Relaxed structures: R-3m NaTlO2(10-14) on P42/mnm SnO2(110)

1 cell of NaTlO2(10-14) on 1 of SnO2(110), with [1-210] along [001]; the film is strained by +0.9% and −4.5% in the plane and +2.2% along its normal. The learned potential PET-MAD placed the film on the substrate, for up to three pairs of terminations. DFT then relaxed up to 6 Å on each side of the interface, with the rest of the substrate held and the rest of the film rigid, and the same atoms of each slab alone.

The interface (10 Na, 44 O, 12 Sn and 10 Tl atoms), relaxed in r2SCAN+rVV10:
76
Lattice="3.2048 0 0 0 6.7203 0 0 0 57.6" pbc="T T F"
O 3.204 0 7.114
O 1.602 2.111 8.287
O 1.602 4.6 8.284
Sn 1.602 6.716 8.279
Sn 3.204 3.356 8.55
O 0.001 6.716 9.727
O 3.204 3.359 10.543
O 1.603 1.313 11.82
O 1.602 5.403 11.821
Sn 0 6.718 11.773
Sn 1.602 3.358 11.863
O 0 3.36 13.119
O 0 0 13.867
Sn 1.602 0 15.173
O 1.602 2.054 15.173
Sn 0 3.36 15.173
O 1.602 4.666 15.173
O 0 0 16.48
O 0 3.36 17.227
Sn 0 0 18.534
O 1.602 1.306 18.534
Sn 1.602 3.36 18.534
O 1.602 5.414 18.534
O 0 3.36 19.84
O 0 0 20.588
Sn 1.603 0.003 21.904
O 1.603 2.056 21.887
Sn 0 3.365 21.871
O 1.603 4.672 21.875
O 0.001 6.717 23.226
O 0.001 3.385 23.899
Sn 1.604 3.369 25.2
Sn 0 0.028 25.298
O 1.602 1.325 25.266
O 1.602 5.432 25.321
O 0.003 3.398 26.51
O 3.2 6.704 27.371
Na 1.598 5.09 27.77
Tl 0.015 1.84 28.34
O 1.614 3.155 28.883
O 0.015 1.468 30.811
Tl 1.618 3.076 31.121
Na 1.618 6.455 31.169
O 0.015 4.678 31.259
Na 0.016 1.405 33.544
O 1.618 3.181 33.488
Tl 0.016 4.764 33.541
O 1.618 6.349 33.599
O 0.016 4.889 35.904
O 0.016 1.337 36.014
Na 1.618 3.113 35.959
Tl 1.618 6.472 35.957
O 1.618 6.597 38.319
Tl 0.016 1.46 38.372
O 1.618 3.045 38.43
Na 0.016 4.821 38.375
O 0.016 1.584 40.735
Tl 1.618 3.167 40.787
O 0.016 4.752 40.845
Na 1.618 6.529 40.79
Na 0.016 1.516 43.206
O 1.618 3.292 43.15
Tl 0.016 4.875 43.203
O 1.618 6.46 43.261
Na 1.618 3.224 45.621
O 0.016 5 45.566
Tl 1.618 6.583 45.618
O 0.016 1.448 45.676
Tl 0.016 1.579 48.026
Na 0.016 4.938 48.013
O 1.617 6.712 47.981
O 1.62 3.165 48.052
O 0.015 1.754 50.393
Tl 1.621 3.346 50.4
O 0.021 4.835 50.496
Na 1.622 6.615 50.473

The strained slab of R-3m NaTlO2(10-14) alone (10 Na, 20 O and 10 Tl atoms), relaxed in r2SCAN+rVV10:
40
Lattice="3.2048 0 0 0 6.7203 0 0 0 35.84" pbc="T T F"
Na 0.022 4.771 7.026
O 1.626 6.551 7.006
Tl 0.023 1.319 7.101
O 1.623 2.912 7.107
O 0.022 1.499 9.438
Tl 1.625 3.081 9.472
O 0.023 4.669 9.518
Na 1.625 6.443 9.49
O 1.625 3.211 11.829
Na 0.022 1.435 11.884
Tl 0.022 4.794 11.881
O 1.625 6.379 11.94
O 0.022 4.918 14.244
Na 1.625 3.143 14.3
Tl 1.625 6.502 14.297
O 0.022 1.367 14.355
Tl 0.022 1.489 16.712
Na 0.022 4.851 16.715
O 1.625 6.626 16.66
O 1.625 3.074 16.77
O 0.022 1.614 19.075
Tl 1.625 3.197 19.128
Na 1.625 6.559 19.131
O 0.022 4.782 19.186
Na 0.022 1.546 21.546
O 1.625 3.322 21.49
Tl 0.022 4.905 21.543
O 1.625 6.49 21.601
O 0.022 5.029 23.906
O 0.022 1.478 24.017
Na 1.625 3.254 23.961
Tl 1.625 6.613 23.959
O 1.624 0.021 26.322
Tl 0.023 1.609 26.367
O 1.627 3.195 26.392
Na 0.022 4.967 26.354
O 0.021 1.783 28.733
Tl 1.627 3.376 28.74
O 0.028 4.864 28.836
Na 1.628 6.645 28.814
